Relaxed structures from a DFT study of Cu on Zr's site in HfZrO4 (P21)

They can include metastable forms and reference structures, such as a clean host or a free molecule. Learned potentials proposed many of the starting structures, and made any amorphous part.

A periodic cell (CuHf16O64Zr15, charge -2, atomic moments summing to 1 μB), relaxed in r2SCAN:
96
Lattice="-0.0046 0 10.5321 10.0993 0 5.2652 -0.0023 10.1551 5.266" pbc="T T T"
O 2.128 0.335 1.934
Cu 1.274 3.147 2.471
Zr 3.834 0.003 2.806
O 2.949 3.256 3.347
O 5.246 1.293 3.882
O 0.194 6.387 3.852
O 0.153 1.263 3.961
O 0.181 3.87 4.087
O 7.874 0.748 4.54
O 2.881 0.71 4.595
O 2.871 5.796 4.567
Hf 3.854 2.543 5.065
Hf 6.215 0.024 5.441
Hf 1.138 0.066 5.402
Hf 1.178 5.098 5.438
O 2.135 8.207 5.882
O 2.192 3.275 5.97
O 7.243 3.274 5.966
O 9.819 1.205 6.421
O 4.839 1.283 6.481
O 4.857 6.35 6.46
O 4.872 3.817 6.681
O 2.131 0.717 7.192
O 7.196 0.714 7.192
O 2.148 5.756 7.212
O 7.211 5.798 7.19
Zr 6.235 2.541 7.741
Zr 1.174 2.569 7.745
Zr 6.225 7.641 7.729
Zr 1.201 7.655 7.709
Zr 3.847 0.033 8.064
Zr 8.999 0.094 8.056
Zr 3.868 5.089 8.074
Zr 8.931 5.098 8.061
O 2.896 3.247 8.616
O 7.927 3.279 8.61
O 2.945 8.235 8.592
O 7.945 8.325 8.593
O 0.171 1.307 9.136
O 5.206 1.283 9.136
O 5.247 6.349 9.122
O 0.184 6.368 9.12
O 0.212 3.835 9.328
O 0.215 8.896 9.304
O 5.252 8.894 9.333
O 5.236 3.816 9.353
O 2.827 0.763 9.841
O 7.85 0.781 9.812
O 2.864 5.809 9.846
O 7.908 5.831 9.836
Hf 8.965 2.549 10.329
Hf 3.848 2.557 10.392
Hf 3.876 7.619 10.371
Hf 8.932 7.635 10.358
Hf 1.148 0.022 10.75
Hf 6.207 0.02 10.694
Hf 1.168 5.101 10.706
Hf 6.24 5.074 10.706
O 7.268 3.285 11.243
O 2.189 8.368 11.208
O 7.238 8.357 11.214
O 2.221 3.353 11.253
O 4.828 1.282 11.741
O 4.872 6.354 11.719
O 9.9 6.351 11.726
O 9.868 1.307 11.78
O 4.902 3.819 11.949
O 9.926 3.829 11.941
O 4.859 8.9 11.938
O 9.886 8.863 11.921
O 7.181 0.698 12.451
O 2.163 5.841 12.457
O 7.217 5.8 12.462
Zr 6.245 2.551 13.016
Zr 6.245 7.649 12.996
Zr 1.173 7.673 12.977
Zr 8.911 0.041 13.341
Zr 3.859 5.07 13.329
Zr 8.926 5.093 13.329
O 7.952 3.257 13.884
O 2.895 8.34 13.857
O 7.945 8.349 13.868
O 5.233 6.36 14.383
O 5.264 3.827 14.605
O 0.178 8.924 14.58
O 5.239 8.905 14.587
O 7.901 5.831 15.102
Hf 3.87 7.61 15.612
Hf 8.923 7.648 15.601
Hf 8.965 2.548 15.672
Hf 6.228 5.075 15.973
O 7.236 8.364 16.483
O 9.905 6.393 16.993
O 9.869 3.848 17.163
O 4.84 8.882 17.181
O 9.898 8.928 17.167

A periodic cell (CuHf16O64Zr15, charge -3), relaxed in r2SCAN:
96
Lattice="-0.0046 0 10.5321 10.0993 0 5.2652 -0.0023 10.1551 5.266" pbc="T T T"
O 2.053 0.211 2
Cu 1.889 2.05 2.558
O 2.94 3.358 3.434
O 0.211 6.411 3.848
O 5.252 1.299 3.887
O 0.198 1.292 3.953
O 0.042 3.955 4.2
O 7.877 0.74 4.542
O 2.905 0.691 4.623
O 2.878 5.821 4.581
Hf 3.885 2.574 5.08
Hf 1.154 0.069 5.424
Hf 1.18 5.087 5.425
Hf 6.23 0.023 5.455
O 2.14 8.212 5.874
O 7.205 3.234 5.951
O 2.191 3.262 5.975
O 9.839 1.212 6.419
O 4.846 1.278 6.493
O 4.87 6.35 6.459
O 4.859 3.823 6.668
O 2.137 0.699 7.223
O 7.206 0.701 7.2
O 2.15 5.764 7.215
O 7.223 5.771 7.2
Zr 6.23 2.547 7.736
Zr 6.257 7.606 7.73
Zr 1.209 7.673 7.706
Zr 1.192 2.577 7.758
Zr 3.862 0.029 8.078
Zr 9.008 0.103 8.059
Zr 8.996 5.038 8.053
Zr 3.86 5.1 8.083
Zr 3.882 10.131 8.09
O 2.944 3.222 8.585
O 7.925 3.234 8.598
O 2.966 8.216 8.589
O 7.95 8.347 8.59
O 0.176 1.31 9.143
O 5.235 1.271 9.145
O 0.185 6.39 9.115
O 5.245 6.354 9.12
O 0.258 3.835 9.304
O 0.225 8.918 9.31
O 5.252 8.901 9.341
O 5.256 3.826 9.35
O 7.889 0.743 9.824
O 2.864 5.813 9.84
O 7.884 5.868 9.822
O 2.832 0.762 9.89
Hf 8.97 2.558 10.343
Hf 8.928 7.622 10.349
Hf 3.866 2.57 10.4
Hf 3.87 7.605 10.376
Hf 1.128 0.005 10.719
Hf 6.223 0.012 10.698
Hf 6.253 5.087 10.703
Hf 1.182 5.047 10.773
O 7.28 3.295 11.246
O 2.291 3.408 11.201
O 2.194 8.381 11.206
O 7.233 8.353 11.211
O 9.909 6.35 11.718
O 4.891 6.355 11.708
O 4.837 1.266 11.752
O 9.889 1.316 11.783
O 9.869 8.859 11.911
O 4.921 3.813 11.963
O 9.944 3.827 11.988
O 4.865 8.898 11.956
O 7.196 0.715 12.447
O 7.237 5.801 12.464
O 2.183 5.886 12.456
Zr 6.262 2.565 13.027
Zr 6.255 7.635 13.004
Zr 1.171 7.688 12.975
Zr 8.911 0.057 13.345
Zr 3.826 5.054 13.333
Zr 8.959 5.105 13.333
O 7.972 3.265 13.893
O 7.956 8.346 13.866
O 2.901 8.356 13.866
O 5.234 6.356 14.383
O 5.305 3.828 14.606
O 0.177 8.934 14.577
O 5.251 8.9 14.599
O 7.911 5.839 15.106
Hf 3.879 7.605 15.612
Hf 8.947 7.646 15.605
Hf 8.981 2.581 15.684
Hf 6.247 5.077 15.977
O 7.25 8.352 16.486
O 9.759 3.93 17.046
O 9.931 6.433 17.011
O 4.866 8.873 17.195
O 9.901 8.95 17.171

A periodic cell (CuHf16O64Zr15, charge -3), relaxed in r2SCAN:
96
Lattice="-0.0046 0 10.5321 10.0993 0 5.2652 -0.0023 10.1551 5.266" pbc="T T T"
O 2.109 0.308 1.952
Cu 1.512 2.299 2.464
O 2.954 3.284 3.4
O 0.168 1.278 3.948
O 5.24 1.276 3.886
O 0.19 6.392 3.852
O 0.027 3.932 4.195
O 2.877 0.695 4.598
O 7.87 0.721 4.555
O 2.85 5.798 4.581
Hf 3.85 2.55 5.067
Hf 1.133 0.059 5.413
Hf 1.149 5.078 5.429
Hf 6.209 0.006 5.454
O 2.127 8.208 5.886
O 7.189 3.224 5.954
O 2.167 3.256 5.969
O 9.827 1.212 6.439
O 4.827 1.262 6.49
O 4.846 6.337 6.461
O 4.841 3.812 6.669
O 2.123 0.694 7.203
O 7.186 0.689 7.202
O 2.128 5.752 7.216
O 7.2 5.758 7.202
Zr 6.206 2.534 7.732
Zr 1.186 7.643 7.713
Zr 6.233 7.597 7.734
Zr 1.174 2.561 7.756
Zr 3.843 0.019 8.075
Zr 8.976 0.079 8.065
Zr 8.971 5.03 8.052
Zr 3.84 5.084 8.078
Zr 3.846 10.13 8.087
O 2.917 3.219 8.584
O 7.9 3.223 8.603
O 2.93 8.223 8.593
O 7.931 8.331 8.591
O 5.217 1.259 9.145
O 5.22 6.337 9.117
O 0.162 6.367 9.121
O 0.164 1.294 9.151
O 0.231 3.818 9.309
O 5.233 3.811 9.348
O 0.203 8.896 9.311
O 5.237 8.877 9.345
O 7.865 0.727 9.83
O 2.839 5.804 9.839
O 7.866 5.857 9.825
O 2.817 0.752 9.855
Hf 8.942 2.541 10.347
Hf 8.912 7.616 10.35
Hf 3.845 2.555 10.396
Hf 3.852 7.593 10.376
Hf 1.131 0.003 10.739
Hf 6.23 5.074 10.703
Hf 1.161 5.036 10.77
O 7.259 3.281 11.248
O 2.26 3.376 11.207
O 7.223 8.342 11.221
O 2.178 8.373 11.209
O 4.875 6.345 11.706
O 9.881 6.34 11.724
O 4.815 1.263 11.755
O 9.866 1.3 11.784
O 9.869 8.855 11.923
O 4.902 3.804 11.952
O 9.922 3.813 11.988
O 4.848 8.883 11.954
O 7.175 0.695 12.454
O 7.211 5.781 12.468
O 2.161 5.864 12.457
Zr 6.237 2.551 13.024
Zr 6.227 7.616 13.006
Zr 1.153 7.669 12.976
Zr 3.797 5.012 13.341
Zr 8.928 5.086 13.338
Zr 8.898 0.041 13.35
O 7.954 3.241 13.891
O 2.88 8.339 13.865
O 7.935 8.328 13.868
O 5.208 6.338 14.385
O 5.291 3.81 14.603
O 0.165 8.919 14.581
O 5.229 8.885 14.6
O 7.889 5.821 15.109
Hf 3.856 7.589 15.611
Hf 8.924 7.63 15.61
Hf 8.959 2.565 15.685
Hf 6.221 5.063 15.977
Hf 6.196 10.153 15.97
O 7.228 8.338 16.488
O 9.907 6.414 17.011
O 9.75 3.906 17.064
O 4.846 8.864 17.198
O 9.884 8.935 17.171

A periodic cell (CuHf32O128Zr31, charge -3), relaxed in r2SCAN:
192
Lattice="10.1016 -10.1551 -0.0009 -10.1016 -10.1551 0.0009 -10.097 0 -10.5312" pbc="T T T"
Hf -13.98 -10.152 -10.351
Hf -8.921 -10.13 -10.358
Hf -13.945 -15.25 -10.348
Hf -8.93 -15.257 -10.318
Hf -19.067 -10.155 -10.345
Hf -3.855 -10.15 -10.35
Hf -13.975 -5.066 -10.348
Hf -8.91 -5.062 -10.349
O -7.815 -16.903 -9.899
O -2.862 -11.972 -9.85
O -2.893 -6.931 -9.863
O -7.947 -1.944 -9.908
O -12.937 -11.953 -9.833
O -7.881 -11.905 -9.837
O -12.936 -6.867 -9.817
O -7.894 -6.881 -9.832
O -5.222 -13.948 -9.352
O -0.264 -8.95 -9.387
O -10.431 -16.389 -9.302
O -10.265 -13.891 -9.318
O -15.351 -8.891 -9.318
O -10.293 -8.859 -9.317
O -5.253 -8.888 -9.333
O -10.291 -3.812 -9.328
O -5.228 -3.82 -9.335
O -5.196 -16.491 -9.108
O -0.217 -11.455 -9.145
O -15.324 -11.445 -9.132
O -10.276 -11.379 -9.132
O -5.224 -11.419 -9.111
O -10.27 -6.335 -9.117
O -5.234 -6.348 -9.122
O -8.02 -20.048 -8.554
O -12.972 -14.546 -8.606
O -2.877 -14.519 -8.6
O -7.913 -14.44 -8.626
O -2.893 -9.468 -8.6
O -12.991 -9.442 -8.605
O -7.943 -9.434 -8.601
O -7.944 -4.402 -8.588
Cu -8.108 -18.15 -8.245
Zr -13.939 -12.714 -8.063
Zr -8.917 -12.654 -8.069
Zr -3.846 -12.674 -8.057
Zr -8.906 -7.592 -8.058
Zr -3.846 -7.626 -8.07
Zr -8.895 -2.495 -8.089
Zr -13.967 -7.596 -8.044
Zr -11.199 -15.292 -7.747
Zr -6.273 -15.238 -7.713
Zr -16.329 -10.186 -7.704
Zr -11.28 -10.123 -7.726
Zr -6.228 -10.14 -7.733
Zr -1.083 -10.055 -7.733
Zr -11.266 -5.052 -7.733
Zr -6.22 -5.066 -7.727
O -12.253 -11.957 -7.194
O -7.205 -11.954 -7.178
O -2.14 -11.974 -7.194
O -12.234 -6.907 -7.191
O -7.193 -6.912 -7.189
O -2.168 -6.926 -7.2
O -7.144 -1.938 -7.2
O -7.169 -16.939 -7.086
O -9.898 -13.917 -6.679
O -4.866 -13.95 -6.667
O -9.911 -8.863 -6.664
O -4.881 -8.877 -6.667
O -9.899 -3.792 -6.676
O -4.859 -3.808 -6.669
O -14.95 -8.869 -6.649
O -4.787 -16.492 -6.453
O -14.938 -11.422 -6.457
O -9.908 -11.39 -6.462
O -4.847 -11.409 -6.458
O 0.23 -11.419 -6.488
O 0.175 -8.894 -6.546
O -9.891 -6.328 -6.468
O -4.845 -6.34 -6.459
O 0.045 -6.219 -6.326
O -2.186 -14.481 -5.966
O -12.298 -9.396 -5.961
O -7.253 -9.402 -5.957
O -2.228 -9.403 -5.981
O -2.219 -4.285 -5.977
O -7.255 -14.438 -5.945
O 2.902 -9.464 -5.922
O -7.224 -4.369 -5.944
Hf -6.234 -17.752 -5.46
Hf -1.161 -12.665 -5.462
Hf -11.272 -12.695 -5.45
Hf -6.218 -12.678 -5.435
Hf -11.265 -7.597 -5.434
Hf -6.214 -7.601 -5.431
Hf -1.127 -7.615 -5.45
Hf -6.22 -2.544 -5.428
Hf -8.927 -15.237 -5.103
Hf -3.868 -15.214 -5.097
Hf -13.983 -10.134 -5.092
Hf -8.924 -10.143 -5.087
Hf -3.865 -10.143 -5.1
Hf 1.15 -10.1 -5.117
Hf -8.924 -5.059 -5.1
Hf -3.848 -5.074 -5.102
O -2.829 -17.015 -4.556
O -2.846 -11.951 -4.571
O 2.199 -11.971 -4.579
O -7.895 -11.936 -4.561
O -7.901 -6.871 -4.576
O -2.834 -6.861 -4.553
O -2.839 -1.78 -4.563
O 2.205 -6.875 -4.532
O -5.236 -13.944 -4.066
O -0.19 -13.941 -4.077
O -10.289 -8.868 -4.067
O -5.242 -8.871 -4.064
O -5.229 -3.802 -4.064
O -0.189 -3.798 -4.071
O -0.214 -8.859 -3.998
O 4.867 -8.87 -4.047
O -5.218 -16.487 -3.863
O -0.178 -16.483 -3.884
O -10.278 -11.412 -3.86
O -5.229 -11.408 -3.851
O -0.182 -11.398 -3.879
O 4.875 -11.412 -3.86
O -5.223 -6.336 -3.863
O -0.152 -6.336 -3.787
O -2.883 -19.587 -3.353
O -7.935 -14.508 -3.321
O -2.882 -14.512 -3.341
O 2.159 -14.521 -3.348
O -7.94 -9.451 -3.331
O -2.896 -9.448 -3.335
O 2.151 -9.443 -3.335
O -2.879 -4.362 -3.337
Zr -3.85 -17.75 -2.788
Zr -8.914 -12.676 -2.8
Zr -3.859 -12.673 -2.797
Zr 1.188 -12.67 -2.812
Zr -8.91 -7.589 -2.798
Zr -3.863 -7.596 -2.801
Zr 1.193 -7.6 -2.773
Zr -3.86 -2.521 -2.799
Zr -6.225 -15.219 -2.473
Zr -1.167 -15.217 -2.466
Zr -11.285 -10.131 -2.455
Zr -1.177 -10.128 -2.46
Zr 3.87 -10.128 -2.473
Zr -6.235 -5.063 -2.458
Zr -1.172 -5.064 -2.46
Zr -6.232 -10.134 -2.448
O -7.165 -6.932 -1.966
O -2.141 -17.043 -1.916
O -7.194 -11.985 -1.931
O -2.151 -11.974 -1.926
O 2.897 -11.969 -1.935
O -2.155 -6.907 -1.909
O 2.91 -6.901 -1.913
O -2.151 -1.837 -1.926
O -4.861 -13.956 -1.409
O 0.17 -13.941 -1.415
O -9.922 -8.866 -1.415
O -4.857 -8.884 -1.4
O 0.184 -8.872 -1.372
O 5.233 -8.87 -1.401
O -4.857 -3.798 -1.411
O 0.192 -3.799 -1.4
O 0.255 -16.488 -1.267
O -4.846 -16.489 -1.203
O -9.911 -11.415 -1.209
O -4.849 -11.416 -1.194
O 0.205 -11.404 -1.203
O 5.243 -11.411 -1.197
O -4.844 -6.331 -1.19
O 0.2 -6.335 -1.166
O -2.198 -14.478 -0.7
O 2.842 -14.454 -0.733
O -7.261 -9.405 -0.665
O -2.201 -9.408 -0.689
O 2.849 -9.393 -0.703
O 7.88 -9.429 -0.73
O 2.877 -4.369 -0.693
O -2.192 -4.341 -0.688
Hf -6.216 -12.711 -0.172
Hf -1.156 -12.687 -0.171
Hf 3.875 -12.693 -0.169
Hf -6.229 -7.599 -0.154
Hf -1.174 -7.601 -0.154
Hf 3.894 -7.603 -0.166
Hf -1.17 -2.533 -0.16
Hf -1.115 -17.745 -0.131

A periodic cell (CuHf32O128Zr31, charge -1, atomic moments summing to 1.9 μB), relaxed in r2SCAN:
192
Lattice="10.1016 -10.1551 -0.0009 -10.1016 -10.1551 0.0009 -10.097 0 -10.5312" pbc="T T T"
Hf -13.967 -15.231 -10.352
Hf -13.971 -10.153 -10.358
Hf -3.863 -10.152 -10.354
Hf -19.031 -10.142 -10.38
Hf -8.925 -10.139 -10.361
Hf -13.985 -5.069 -10.357
Hf -8.925 -5.062 -10.355
Hf -8.95 -15.265 -10.316
O -7.916 -17.069 -9.805
O -12.94 -11.95 -9.833
O -2.858 -11.962 -9.833
O -7.892 -11.928 -9.834
O -12.948 -6.868 -9.823
O -7.896 -6.866 -9.826
O -2.876 -6.892 -9.849
O -7.896 -1.796 -9.838
O -5.249 -13.966 -9.334
O -10.285 -13.928 -9.328
O -15.346 -8.886 -9.324
O -10.291 -8.863 -9.327
O -5.245 -8.886 -9.332
O -0.142 -8.852 -9.323
O -10.296 -3.787 -9.327
O -5.242 -3.805 -9.335
O -10.358 -16.455 -9.198
O -5.228 -16.503 -9.131
O -15.312 -11.431 -9.12
O -10.282 -11.395 -9.131
O -5.225 -11.423 -9.116
O -0.189 -11.398 -9.142
O -10.282 -6.327 -9.116
O -5.24 -6.341 -9.125
O -7.937 -19.713 -8.605
O -12.985 -14.538 -8.606
O -7.948 -14.495 -8.612
O -2.892 -14.524 -8.607
O -12.988 -9.435 -8.611
O -7.94 -9.436 -8.605
O -2.873 -9.439 -8.61
O -7.948 -4.361 -8.6
Cu -8.775 -17.99 -8.196
Zr -13.943 -12.708 -8.059
Zr -8.925 -12.662 -8.067
Zr -3.864 -12.69 -8.05
Zr -13.972 -7.6 -8.06
Zr -8.915 -7.592 -8.062
Zr -3.864 -7.604 -8.068
Zr -8.915 -2.504 -8.071
Zr -11.235 -15.259 -7.729
Zr -6.3 -15.278 -7.739
Zr -16.298 -10.163 -7.717
Zr -11.281 -10.126 -7.727
Zr -6.23 -10.146 -7.731
Zr -1.131 -10.08 -7.731
Zr -6.234 -5.061 -7.731
Zr -11.285 -5.05 -7.727
O -7.257 -17.128 -7.215
O -12.256 -11.958 -7.19
O -7.211 -11.974 -7.186
O -2.148 -11.967 -7.197
O -12.267 -6.891 -7.181
O -7.208 -6.904 -7.182
O -2.181 -6.913 -7.19
O -7.19 -1.856 -7.194
O -4.892 -13.979 -6.682
O -9.916 -13.914 -6.672
O -14.947 -8.891 -6.665
O -9.918 -8.859 -6.664
O -4.861 -8.884 -6.667
O 0.251 -8.806 -6.688
O -9.919 -3.78 -6.669
O -4.878 -3.804 -6.671
O -4.893 -16.514 -6.465
O -14.944 -11.425 -6.454
O -9.907 -11.39 -6.464
O -4.85 -11.423 -6.458
O 0.207 -11.384 -6.478
O -9.908 -6.323 -6.463
O -4.861 -6.338 -6.457
O 0.062 -6.226 -6.348
O -7.264 -14.498 -5.964
O -2.213 -14.471 -5.969
O 2.894 -9.464 -5.951
O -12.299 -9.399 -5.958
O -7.25 -9.403 -5.964
O -2.166 -9.417 -5.97
O -7.252 -4.338 -5.959
O -2.226 -4.288 -5.972
Hf -6.276 -17.785 -5.465
Hf -1.172 -12.665 -5.451
Hf -11.278 -12.681 -5.441
Hf -6.227 -12.698 -5.447
Hf -11.277 -7.598 -5.432
Hf -6.22 -7.606 -5.429
Hf -1.147 -7.586 -5.445
Hf -6.227 -2.534 -5.429
Hf -8.95 -15.223 -5.093
Hf -3.897 -15.23 -5.107
Hf -13.979 -10.141 -5.086
Hf -8.925 -10.143 -5.09
Hf -3.861 -10.145 -5.103
Hf 1.178 -10.117 -5.112
Hf -8.931 -5.06 -5.092
Hf -3.868 -5.067 -5.098
O -2.856 -17.02 -4.569
O -7.897 -11.945 -4.567
O -2.845 -11.942 -4.567
O 2.196 -11.95 -4.572
O -7.899 -6.865 -4.561
O -2.841 -6.856 -4.559
O 2.187 -6.873 -4.559
O -2.846 -1.781 -4.556
O -5.247 -13.95 -4.073
O -0.202 -13.943 -4.072
O -10.295 -8.867 -4.063
O -5.239 -8.876 -4.069
O -0.192 -8.866 -4.068
O 4.852 -8.87 -4.066
O -5.245 -3.798 -4.064
O -0.206 -3.79 -4.062
O -5.238 -16.488 -3.862
O -0.187 -16.486 -3.872
O -10.279 -11.406 -3.858
O -5.225 -11.414 -3.862
O -0.179 -11.404 -3.874
O 4.87 -11.413 -3.857
O -5.238 -6.338 -3.852
O -0.172 -6.337 -3.8
O -2.901 -14.522 -3.352
O -2.893 -19.588 -3.335
O -7.945 -14.511 -3.326
O 2.151 -14.519 -3.34
O -7.94 -9.438 -3.339
O -2.891 -9.44 -3.347
O 2.16 -9.441 -3.344
O -2.898 -4.361 -3.334
Zr -3.875 -17.746 -2.797
Zr -8.917 -12.678 -2.799
Zr -3.864 -12.681 -2.801
Zr 1.181 -12.674 -2.802
Zr -8.922 -7.591 -2.798
Zr -3.866 -7.595 -2.801
Zr 1.185 -7.599 -2.784
Zr -3.87 -2.521 -2.795
Zr -6.237 -15.217 -2.471
Zr -1.187 -15.214 -2.469
Zr -11.288 -10.132 -2.459
Zr -6.228 -10.141 -2.469
Zr -1.179 -10.134 -2.474
Zr 3.87 -10.138 -2.466
Zr -6.244 -5.062 -2.453
Zr -1.186 -5.058 -2.458
O -2.158 -17.052 -1.918
O -7.205 -11.98 -1.922
O -2.153 -11.978 -1.93
O 2.893 -11.988 -1.924
O -7.211 -6.909 -1.905
O -2.164 -6.9 -1.909
O 2.893 -6.897 -1.914
O -2.16 -1.821 -1.919
O -4.873 -13.953 -1.407
O 0.174 -13.952 -1.405
O -9.917 -8.871 -1.4
O -4.866 -8.877 -1.401
O 0.177 -8.874 -1.399
O 5.236 -8.876 -1.401
O -4.875 -3.8 -1.403
O 0.178 -3.795 -1.397
O -4.86 -16.488 -1.198
O 0.21 -16.49 -1.228
O -9.905 -11.414 -1.204
O -4.851 -11.415 -1.198
O 0.198 -11.408 -1.203
O 5.24 -11.416 -1.19
O -4.858 -6.339 -1.194
O 0.191 -6.334 -1.173
O -2.206 -14.481 -0.705
O 2.841 -14.509 -0.686
O -7.246 -9.415 -0.698
O -2.201 -9.41 -0.699
O 2.845 -9.399 -0.703
O 7.921 -9.42 -0.68
O -2.207 -4.326 -0.691
O 2.85 -4.327 -0.692
Hf -6.216 -12.689 -0.169
Hf -1.166 -12.687 -0.173
Hf 3.87 -12.7 -0.161
Hf -6.23 -7.616 -0.157
Hf -1.179 -7.605 -0.163
Hf 3.881 -7.606 -0.167
Hf -1.18 -2.523 -0.165
Hf -1.149 -17.733 -0.145

A periodic cell (CuHf32O128Zr31, charge +1, atomic moments summing to 1.9 μB), relaxed in r2SCAN:
192
Lattice="10.1016 -10.1551 -0.0009 -10.1016 -10.1551 0.0009 -10.097 0 -10.5312" pbc="T T T"
Hf -19.015 -10.194 -10.4
Hf -13.953 -10.177 -10.351
Hf -8.93 -10.135 -10.372
Hf -3.877 -10.149 -10.365
Hf -13.95 -5.066 -10.371
Hf -8.926 -5.071 -10.359
Hf -13.971 -15.229 -10.349
Hf -8.994 -15.161 -10.342
O -12.951 -11.954 -9.832
O -2.848 -11.952 -9.837
O -7.905 -11.911 -9.846
O -12.947 -6.881 -9.837
O -7.896 -6.87 -9.834
O -2.855 -6.877 -9.843
O -7.892 -1.817 -9.847
O -7.74 -17.018 -9.535
O -0.242 -8.937 -9.376
O -10.32 -13.941 -9.333
O -5.239 -13.944 -9.337
O -15.349 -8.895 -9.311
O -10.294 -8.87 -9.342
O -5.259 -8.878 -9.34
O -10.297 -3.806 -9.332
O -5.243 -3.807 -9.336
O -10.261 -16.52 -9.158
O -5.2 -16.479 -9.163
O -15.322 -11.433 -9.12
O -10.294 -11.404 -9.144
O -5.234 -11.417 -9.127
O -0.19 -11.439 -9.149
O -10.289 -6.34 -9.113
O -5.239 -6.341 -9.124
O -7.932 -14.417 -8.676
O -8.014 -19.736 -8.6
O -12.989 -14.537 -8.607
O -2.89 -14.516 -8.621
O -2.915 -9.458 -8.61
O -12.994 -9.427 -8.608
O -7.949 -9.44 -8.61
O -7.946 -4.365 -8.605
Cu -9.098 -18.107 -8.282
O -7.509 -17.005 -8.064
Zr -13.954 -12.711 -8.052
Zr -3.852 -12.664 -8.07
Zr -8.927 -12.643 -8.069
Zr -13.976 -7.609 -8.066
Zr -8.917 -7.598 -8.065
Zr -3.88 -7.605 -8.066
Zr -8.919 -2.518 -8.069
Zr -6.229 -15.122 -7.825
Zr -11.248 -15.274 -7.726
Zr -16.332 -10.163 -7.727
Zr -11.279 -10.13 -7.736
Zr -6.237 -10.139 -7.738
Zr -1.199 -10.148 -7.745
Zr -11.286 -5.051 -7.728
Zr -6.242 -5.067 -7.729
O -12.267 -11.951 -7.189
O -7.203 -11.98 -7.197
O -2.15 -11.991 -7.191
O -12.321 -6.867 -7.16
O -7.222 -6.899 -7.168
O -2.187 -6.917 -7.2
O -7.209 -1.829 -7.179
O -4.852 -13.966 -6.69
O -9.919 -13.922 -6.692
O -9.927 -8.86 -6.671
O -4.871 -8.881 -6.668
O 0.166 -8.827 -6.737
O -9.924 -3.787 -6.666
O -4.886 -3.802 -6.668
O -14.956 -8.883 -6.644
O -5.113 -16.518 -6.493
O -14.965 -11.419 -6.456
O -9.904 -11.392 -6.474
O -4.857 -11.424 -6.466
O 0.194 -11.394 -6.475
O -9.924 -6.332 -6.453
O -4.865 -6.34 -6.456
O 0.055 -6.238 -6.353
O -7.264 -14.509 -6.046
O -2.215 -14.487 -5.962
O -12.291 -9.407 -5.964
O -7.258 -9.404 -5.965
O -2.188 -9.429 -5.978
O 2.85 -9.347 -6.014
O -7.263 -4.33 -5.958
O -2.228 -4.295 -5.985
Hf -11.272 -12.691 -5.454
Hf -6.228 -12.701 -5.452
Hf -1.162 -7.592 -5.456
Hf -1.172 -12.682 -5.439
Hf -11.278 -7.609 -5.428
Hf -6.223 -7.611 -5.428
Hf -6.225 -2.54 -5.427
Hf -6.166 -17.863 -5.304
Hf -3.898 -15.254 -5.119
Hf -8.942 -15.215 -5.127
Hf -13.941 -10.182 -5.093
Hf -3.873 -10.155 -5.106
Hf -8.929 -10.144 -5.094
Hf 1.184 -10.127 -5.134
Hf -8.93 -5.071 -5.09
Hf -3.874 -5.063 -5.102
O 2.223 -6.866 -4.702
O -2.886 -17.048 -4.588
O -7.895 -11.952 -4.578
O -2.848 -11.949 -4.57
O 2.209 -11.918 -4.568
O -2.84 -6.851 -4.569
O -2.842 -1.8 -4.563
O -7.887 -6.86 -4.519
O -5.249 -13.979 -4.095
O -0.198 -13.948 -4.061
O -10.288 -8.867 -4.062
O -5.241 -8.886 -4.065
O -0.171 -8.875 -4.109
O -5.249 -3.807 -4.061
O -0.203 -3.799 -4.077
O 4.893 -8.91 -4.027
O -0.19 -16.492 -3.852
O -10.275 -11.415 -3.869
O -5.233 -11.433 -3.868
O -0.176 -11.406 -3.879
O 4.878 -11.426 -3.854
O -5.248 -6.35 -3.85
O -5.215 -16.521 -3.833
O -0.14 -6.345 -3.817
O -7.929 -14.519 -3.364
O -2.905 -14.544 -3.37
O -2.884 -9.436 -3.36
O 2.202 -9.412 -3.393
O -2.874 -19.598 -3.343
O 2.155 -14.51 -3.339
O -7.934 -9.436 -3.333
O -2.894 -4.373 -3.339
Zr -3.839 -17.764 -2.761
Zr -8.917 -12.692 -2.814
Zr -3.865 -12.693 -2.815
Zr 1.18 -12.667 -2.813
Zr -8.922 -7.601 -2.787
Zr -3.839 -7.593 -2.833
Zr 1.193 -7.605 -2.811
Zr -3.866 -2.54 -2.792
Zr -6.235 -15.218 -2.47
Zr -1.188 -15.201 -2.473
Zr -6.23 -10.161 -2.476
Zr 3.868 -10.161 -2.451
Zr -11.279 -10.148 -2.465
Zr -1.18 -10.139 -2.489
Zr -6.245 -5.062 -2.453
Zr -1.169 -5.07 -2.476
O 2.9 -6.905 -1.955
O -2.133 -17.045 -1.931
O -7.213 -11.975 -1.923
O -2.158 -11.987 -1.938
O 2.887 -11.986 -1.924
O -2.143 -6.914 -1.93
O -2.163 -1.825 -1.921
O -7.252 -6.885 -1.774
O -4.869 -13.956 -1.415
O 0.183 -13.945 -1.391
O -9.917 -8.879 -1.404
O -4.848 -8.88 -1.397
O 0.184 -8.871 -1.438
O 5.233 -8.887 -1.401
O -4.884 -3.809 -1.398
O 0.189 -3.806 -1.41
O -4.851 -16.498 -1.191
O 0.23 -16.49 -1.181
O -9.908 -11.433 -1.217
O -4.851 -11.417 -1.204
O 0.193 -11.406 -1.216
O 5.236 -11.426 -1.192
O -4.81 -6.343 -1.232
O 0.201 -6.341 -1.183
O -2.205 -14.481 -0.713
O 2.834 -14.497 -0.69
O -7.24 -9.391 -0.686
O -2.191 -9.429 -0.703
O 2.838 -9.399 -0.719
O 7.895 -9.398 -0.706
O -2.191 -4.336 -0.708
O 2.851 -4.34 -0.707
Hf -1.175 -17.743 -0.17
Hf -6.209 -12.701 -0.174
Hf -1.184 -12.668 -0.184
Hf 3.854 -12.684 -0.168
Hf -6.089 -7.649 -0.217
Hf -1.171 -7.61 -0.177
Hf 3.876 -7.607 -0.173
Hf -1.173 -2.54 -0.174
